Relaxed surfaces of BaPdO3 (P63/mmc)

Miller indices refer to the conventional cell with roughly a = 5.7 Å, c = 9.6 Å. A slab's termination, or an adsorbate's site, needn't be the most stable one. Unless it was free, the lattice is the bulk crystal's, which may come from another functional.

A (10-10) slab (12 Ba, 36 O and 12 Pd atoms), relaxed in r2SCAN+rVV10 with the first 24 atoms held:
60
Lattice="5.739 0 0 0 9.7272 0 0 0 30.7104" pbc="T T F"
O 0 0 12.87
Ba 2.87 0 12.87
O 0 4.864 12.87
Ba 2.87 4.864 12.87
O 1.301 7.295 13.776
O 4.438 7.295 13.776
Ba 0 2.432 14.527
Pd 0 5.98 14.527
Pd 0 8.61 14.527
O 2.87 2.432 14.681
O 1.435 0 15.355
O 4.304 0 15.355
O 1.435 4.864 15.355
O 4.304 4.864 15.355
O 0 7.295 16.029
Pd 2.87 1.117 16.184
Pd 2.87 3.747 16.184
Ba 2.87 7.295 16.184
O 1.568 2.432 16.935
O 4.171 2.432 16.935
Ba 0 0 17.84
O 2.87 0 17.84
Ba 0 4.864 17.84
O 2.87 4.864 17.84
O 2.87 4.64 8.066
Ba 0 5.19 8.182
O 1.571 7.191 8.888
O 4.168 7.191 8.888
Pd 2.87 5.869 9.57
Pd 2.87 8.533 9.643
O 0 2.469 9.673
Ba 2.87 2.471 9.655
O 1.562 0.177 10.19
O 4.177 0.177 10.19
O 1.371 4.962 10.545
O 4.368 4.962 10.545
Pd 0 1.035 11.113
Pd 0 3.688 11.226
O 2.87 7.337 11.154
Ba 0 7.304 11.251
O 1.314 2.348 11.933
O 4.425 2.348 11.933
O 1.556 7.212 18.777
O 4.183 7.212 18.777
Ba 2.87 2.44 19.459
Pd 2.87 8.552 19.485
O 0 2.474 19.557
Pd 2.87 5.899 19.597
O 1.498 0.098 20.165
O 4.241 0.098 20.165
O 1.308 5.041 20.52
O 4.431 5.041 20.52
O 2.87 7.332 21.037
Pd 0 1.006 21.141
Pd 0 3.669 21.068
Ba 0 7.335 21.056
O 1.299 2.327 21.823
O 4.44 2.327 21.823
Ba 2.87 0.326 22.528
O 0 9.504 22.644

A (10-10) slab (12 Ba, 36 O and 12 Pd atoms), relaxed in r2SCAN+rVV10 with the first 20 atoms held:
60
Lattice="5.739 0 0 0 9.7272 0 0 0 29.805" pbc="T T F"
O 1.301 7.295 12.87
O 4.438 7.295 12.87
Ba 0 2.432 13.621
Pd 0 5.98 13.621
Pd 0 8.61 13.621
O 2.87 2.432 13.776
O 1.435 0 14.45
O 4.304 0 14.45
O 1.435 4.864 14.45
O 4.304 4.864 14.45
O 0 7.295 15.124
Pd 2.87 1.117 15.278
Pd 2.87 3.747 15.278
Ba 2.87 7.295 15.278
O 1.568 2.432 16.029
O 4.171 2.432 16.029
Ba 0 0 16.935
O 2.87 0 16.935
Ba 0 4.864 16.935
O 2.87 4.864 16.935
O 1.597 7.295 8.185
O 4.142 7.295 8.185
Ba 2.87 2.432 8.685
O 0 2.432 8.822
Pd 2.87 5.985 8.905
Pd 2.87 8.606 8.905
O 1.558 0.241 9.422
O 4.181 0.241 9.422
O 1.558 4.623 9.422
O 4.181 4.623 9.422
Pd 0 1.106 10.276
Pd 0 3.758 10.276
Ba 0 7.295 10.299
O 2.87 7.295 10.378
O 1.323 2.432 11.05
O 4.417 2.432 11.05
O 0 0.087 12.02
Ba 2.87 0.166 12.038
Ba 2.87 4.698 12.038
O 0 4.776 12.02
O 1.549 7.295 17.895
O 4.19 7.295 17.895
Ba 2.87 2.432 18.491
Pd 2.87 5.98 18.632
Pd 2.87 8.611 18.632
O 0 2.432 18.778
O 1.506 0.171 19.338
O 4.233 0.171 19.338
O 1.506 4.693 19.338
O 4.233 4.693 19.338
O 2.87 7.295 20.186
Pd 0 1.079 20.307
Pd 0 3.785 20.307
Ba 0 7.295 20.254
O 1.309 2.432 21.069
O 4.43 2.432 21.069
Ba 2.87 0.281 21.635
Ba 2.87 4.582 21.635
O 0 5.122 21.775
O 0 9.468 21.775

A (10-11) slab (12 Ba, 36 O and 12 Pd atoms), relaxed in r2SCAN+rVV10 with the first 24 atoms held:
60
Lattice="5.739 0 0 2.8695 10.9234 0 0 0 29.0776" pbc="T T F"
Ba 2.87 2.07 12.326
O 5.739 2.07 12.326
O 4.304 7.531 12.326
O 7.174 7.531 12.326
Ba 2.87 10.074 12.695
O 5.739 10.004 12.832
Pd 5.739 8.149 13.572
O 1.301 3.823 14.239
O 4.438 3.823 14.239
Pd 5.739 2.31 14.309
O 1.435 0.939 14.539
O 4.304 0.939 14.539
Ba 2.87 6.401 14.539
O 5.739 6.401 14.539
O 4.438 8.978 14.839
O 7.04 8.978 14.839
Pd 5.739 10.491 14.768
Pd 5.739 4.652 15.506
O 5.739 2.798 16.246
Ba 2.87 2.727 16.383
O 1.435 5.27 16.752
O 4.304 5.27 16.752
Ba 2.87 10.732 16.752
O 5.739 10.732 16.752
O 4.704 9.795 8.253
Ba 2.98 1.244 8.371
O 5.944 1.203 8.406
Pd 3.155 10.314 9.246
O 4.492 3.276 9.685
O 1.608 5.967 9.88
O 4.201 6.073 9.876
O 1.793 2.921 10.009
Pd 2.97 4.493 9.958
Ba 5.739 8.249 10.032
O 2.622 8.626 10.08
Pd 5.785 1.88 10.271
O 4.461 0.382 10.364
O 1.338 0.368 10.537
Pd 2.881 6.923 11.043
O 2.918 5.008 11.842
Ba 5.772 5 11.965
Ba 5.74 7.76 17.018
O 2.885 7.69 17.245
Pd 2.913 5.885 18.073
O 4.245 1.42 18.609
O 1.622 1.621 18.747
Pd 2.846 0.029 18.762
O 6.917 9.347 18.838
Ba 5.79 4.258 18.912
O 2.713 4.133 19.048
O 4.053 9.854 18.958
Pd 2.838 8.282 19.245
O 7.322 6.712 19.314
O 4.218 6.802 19.297
Pd 3.175 2.438 19.898
O 3.011 0.508 20.692
Ba 5.81 0.506 20.762
O 4.71 2.968 20.913
Ba 5.749 8.325 20.872
O 2.767 8.768 21.158

A (20-21) slab (20 Ba, 60 O and 20 Pd atoms), relaxed in r2SCAN+rVV10 with the first 41 atoms held:
100
Lattice="5.739 0 0 2.8695 20.0792 0 0 0 29.2432" pbc="T T F"
Pd 5.739 12.235 12.238
O 4.438 10.774 12.641
O 7.04 10.774 12.641
Ba 5.739 0.716 12.715
O 2.87 0.678 12.865
Ba 2.87 8.194 12.916
O 5.739 8.194 12.916
O 4.304 18.234 12.916
O 7.174 18.234 12.916
O 2.87 15.711 12.967
Ba 5.739 15.673 13.117
O 1.301 5.614 13.191
O 4.438 5.614 13.191
Pd 5.739 4.154 13.594
Pd 5.739 19.111 13.995
O 1.435 2.867 14.12
O 4.304 2.867 14.12
Ba 2.87 12.906 14.12
O 5.739 12.906 14.12
Pd 5.739 6.702 14.245
Pd 2.87 1.58 14.646
O 1.568 0.12 15.049
O 4.171 0.12 15.049
Ba 5.739 10.14 15.123
O 1.435 7.579 15.324
O 4.304 7.579 15.324
O 2.87 10.102 15.273
Ba 2.87 17.619 15.324
O 5.739 17.619 15.324
O 5.739 5.056 15.375
Ba 2.87 5.018 15.525
O 4.438 15.038 15.599
O 7.04 15.038 15.599
Pd 5.739 13.578 16.002
Pd 2.87 8.456 16.403
O 2.87 2.252 16.528
Ba 5.739 2.252 16.528
O 4.304 12.291 16.528
O 7.174 12.291 16.528
Pd 5.739 16.127 16.653
Pd 2.87 11.004 17.054
O 5.48 1.803 8.072
Ba 2.724 1.851 8.058
Ba 5.71 8.979 8.155
O 2.846 9.541 8.266
O 4.09 6.802 8.424
O 6.741 19.573 8.448
O 1.496 6.935 8.477
O 1.2 4.124 8.835
Pd 2.733 5.368 8.85
Pd 5.417 0.232 9.299
O 3.895 3.842 9.311
Pd 2.858 7.98 9.435
Pd 5.66 2.881 9.748
O 1.239 1.427 10.166
O 4.382 1.465 10.371
O 4.52 8.638 10.404
Ba 2.903 11.254 10.373
O 5.759 11.287 10.441
Ba 5.741 18.42 10.504
O 3.099 18.844 10.479
O 2.837 6.181 10.6
Ba 5.712 6.201 10.702
O 1.609 8.832 10.739
O 4.161 16.243 10.836
O 7.308 16.216 10.843
Pd 2.892 14.757 11.287
O 4.391 13.498 11.426
O 5.956 3.639 11.623
Pd 5.757 9.677 11.572
O 7.432 13.251 11.734
Ba 2.851 3.463 11.794
Pd 2.86 17.377 11.773
O 1.548 9.559 17.436
O 4.196 9.565 17.436
Ba 5.741 19.475 17.471
Ba 5.717 7.064 17.643
O 4.043 16.781 17.607
O 2.892 19.513 17.555
O 3.06 6.971 17.75
Ba 2.85 14.342 17.838
O 5.731 14.432 17.775
O 1.518 4.251 17.977
O 7.073 16.871 17.971
O 4.153 4.487 18.059
Pd 2.932 2.936 18.436
Ba 5.737 11.457 18.649
Pd 2.832 17.943 18.679
O 2.873 11.847 18.845
O 1.751 1.391 18.888
O 4.587 1.917 18.859
Pd 2.596 5.532 18.994
Pd 0.064 0.432 19.453
O 4.153 18.98 19.777
O 7.303 19.118 19.757
O 1.058 6.261 19.876
O 2.771 3.849 20.201
Ba 5.716 3.821 20.274
Ba 2.895 0.678 21.045
O 5.851 1.233 21.235

A (41-50) slab (40 Ba, 120 O and 40 Pd atoms), relaxed in r2SCAN+rVV10 with the first 92 atoms held:
200
Lattice="9.7272 0 0 0 26.2996 0 0 0 28.8149" pbc="T T F"
O 2.432 0.51 12.137
Pd 1.117 5.009 12.238
Pd 3.747 5.009 12.238
Ba 7.295 5.009 12.238
O 0 9.393 12.238
O 4.864 9.393 12.238
Ba 2.432 13.776 12.238
Pd 5.98 13.776 12.238
Pd 8.61 13.776 12.238
Ba 0 22.542 12.238
Ba 4.864 22.542 12.238
O 7.295 18.276 12.339
O 7.295 7.856 12.629
O 2.432 3.59 12.73
O 0 12.211 12.781
O 4.864 12.211 12.781
O 7.295 20.831 12.831
O 0 25.36 12.781
O 4.864 25.36 12.781
O 2.432 16.565 12.932
O 2.432 6.145 13.222
Ba 0 1.879 13.323
Ba 4.864 1.879 13.323
Pd 1.117 10.645 13.323
Pd 3.747 10.645 13.323
Ba 7.295 10.645 13.323
O 0 15.028 13.323
O 4.864 15.028 13.323
Ba 2.432 19.412 13.323
Pd 5.98 19.412 13.323
Pd 8.61 19.412 13.323
O 7.295 23.911 13.424
O 7.295 13.492 13.714
O 2.432 9.225 13.815
O 7.295 0.167 13.916
O 0 4.696 13.865
O 4.864 4.696 13.865
O 0 17.846 13.865
O 4.864 17.846 13.865
O 2.432 22.2 14.016
O 2.432 11.781 14.307
Ba 0 7.514 14.407
Ba 4.864 7.514 14.407
Pd 1.117 16.281 14.407
Pd 3.747 16.281 14.407
Ba 7.295 16.281 14.407
O 0 20.664 14.407
O 4.864 20.664 14.407
Ba 2.432 25.047 14.407
Pd 5.98 25.047 14.407
Pd 8.61 25.047 14.407
O 7.295 3.247 14.508
O 7.295 19.128 14.798
O 0 10.332 14.95
O 4.864 10.332 14.95
O 2.432 14.861 14.899
O 0 23.482 14.95
O 4.864 23.482 14.95
O 7.295 5.803 15
O 2.432 1.536 15.101
O 2.432 17.417 15.391
O 0 0 15.492
O 4.864 0 15.492
Ba 2.432 4.383 15.492
Pd 5.98 4.383 15.492
Pd 8.61 4.383 15.492
Ba 0 13.15 15.492
Ba 4.864 13.15 15.492
Pd 1.117 21.916 15.492
Pd 3.747 21.916 15.492
Ba 7.295 21.916 15.492
O 7.295 8.883 15.593
O 7.295 24.763 15.883
O 0 2.818 16.034
O 4.864 2.818 16.034
O 0 15.968 16.034
O 4.864 15.968 16.034
O 2.432 20.496 15.984
O 7.295 11.439 16.085
O 2.432 7.172 16.186
O 2.432 23.052 16.476
Pd 1.117 1.252 16.577
Pd 3.747 1.252 16.577
Ba 7.295 1.252 16.577
O 0 5.636 16.577
O 4.864 5.636 16.577
Ba 2.432 10.019 16.577
Pd 5.98 10.019 16.577
Pd 8.61 10.019 16.577
Ba 0 18.785 16.577
Ba 4.864 18.785 16.577
O 7.295 14.519 16.677
Ba 5.389 0.175 8.103
O 7.345 22.032 8.154
O 7.242 24.517 8.532
O 4.719 2.803 8.594
O 2.412 20.227 8.671
Pd 8.717 23.184 8.893
Ba 2.33 22.979 9.125
Pd 6.006 23.077 9.108
O 7.317 1.408 9.162
Ba 5.21 5.596 9.191
O 5.08 18.704 9.412
O 9.529 18.71 9.382
O 4.645 21.683 9.406
O 4.651 8.311 9.611
O 2.428 25.993 9.636
O 7.213 3.95 9.688
O 9.709 21.64 9.705
O 4.639 24.462 9.667
Ba 7.315 20.103 10.006
Pd 5.94 2.511 10.092
Pd 1.071 19.964 10.073
Pd 3.792 19.963 10.07
Ba 2.524 2.513 10.193
Pd 8.609 2.556 10.188
O 7.267 6.996 10.199
O 9.609 24.409 10.169
Ba 5.226 11.293 10.279
O 5.059 0.754 10.59
O 2.45 18.567 10.641
O 0.247 1.223 10.686
O 7.21 9.526 10.674
O 4.729 14.032 10.742
O 2.492 5.312 10.757
O 0.083 14.294 10.827
O 6.914 22.886 10.792
O 0.117 3.906 10.885
O 2.427 21.18 11.007
Pd 5.9 8.115 11.087
Pd 3.733 25.639 11.078
Pd 1.075 25.716 11.066
Pd 8.57 8.124 11.232
Ba 4.862 16.82 11.189
Ba 9.723 16.88 11.204
Ba 7.371 25.613 11.17
O 4.848 3.612 11.339
Ba 2.48 8.159 11.253
O 7.267 12.645 11.296
O 2.36 24.244 11.546
O 7.372 2.205 11.63
O 5.042 6.416 11.738
O 0.22 6.787 11.768
O 7.278 15.211 11.794
O 4.747 19.956 11.848
O 2.473 10.922 11.851
O 0.174 19.838 11.877
O 7.337 4.104 16.966
O 5.086 8.241 17.05
O 2.413 26.098 17.022
O 0.179 8.615 17.083
O 2.505 12.814 17.192
O 7.236 17.053 17.263
O 4.629 21.769 17.334
O 0.12 21.904 17.252
O 2.404 2.374 17.526
O 9.702 11.421 17.477
O 6.943 19.924 17.512
Ba 4.863 24.525 17.458
Ba 0.033 24.577 17.472
Pd 3.707 6.904 17.582
Ba 7.344 6.868 17.559
Ba 2.512 15.665 17.615
Pd 1.038 6.912 17.727
Pd 5.924 15.601 17.743
Pd 8.584 15.653 17.737
O 4.977 11.114 17.936
O 4.96 0.72 17.995
O 2.715 18.471 17.974
O 9.581 0.983 18.076
O 2.347 5.501 18.141
O 7.356 9.712 18.059
O 5.083 13.799 18.1
O 0.212 14.26 18.207
O 7.224 22.668 18.227
Ba 0.357 3.741 18.523
O 2.404 8.03 18.618
Pd 3.738 12.457 18.635
Ba 7.372 12.495 18.623
Pd 1.072 12.506 18.73
Ba 2.375 21.044 18.674
Pd 5.992 21.15 18.675
Pd 8.665 21.357 18.785
O 5.035 16.938 18.96
O 0.03 19.743 19.048
O 2.345 11.064 19.136
O 9.515 6.712 19.205
O 7.275 15.266 19.164
O 9.367 16.811 19.214
O 4.797 19.769 19.524
Ba 0.34 9.419 19.621
O 2.45 13.606 19.661
Pd 3.603 18.138 19.66
Ba 7.195 18.253 19.703
Pd 0.897 18.175 19.877
O 7.301 20.902 20.103
O 9.57 12.215 20.222
O 2.265 16.749 20.2
O 2.327 19.252 20.639
Ba 0.509 14.84 20.722
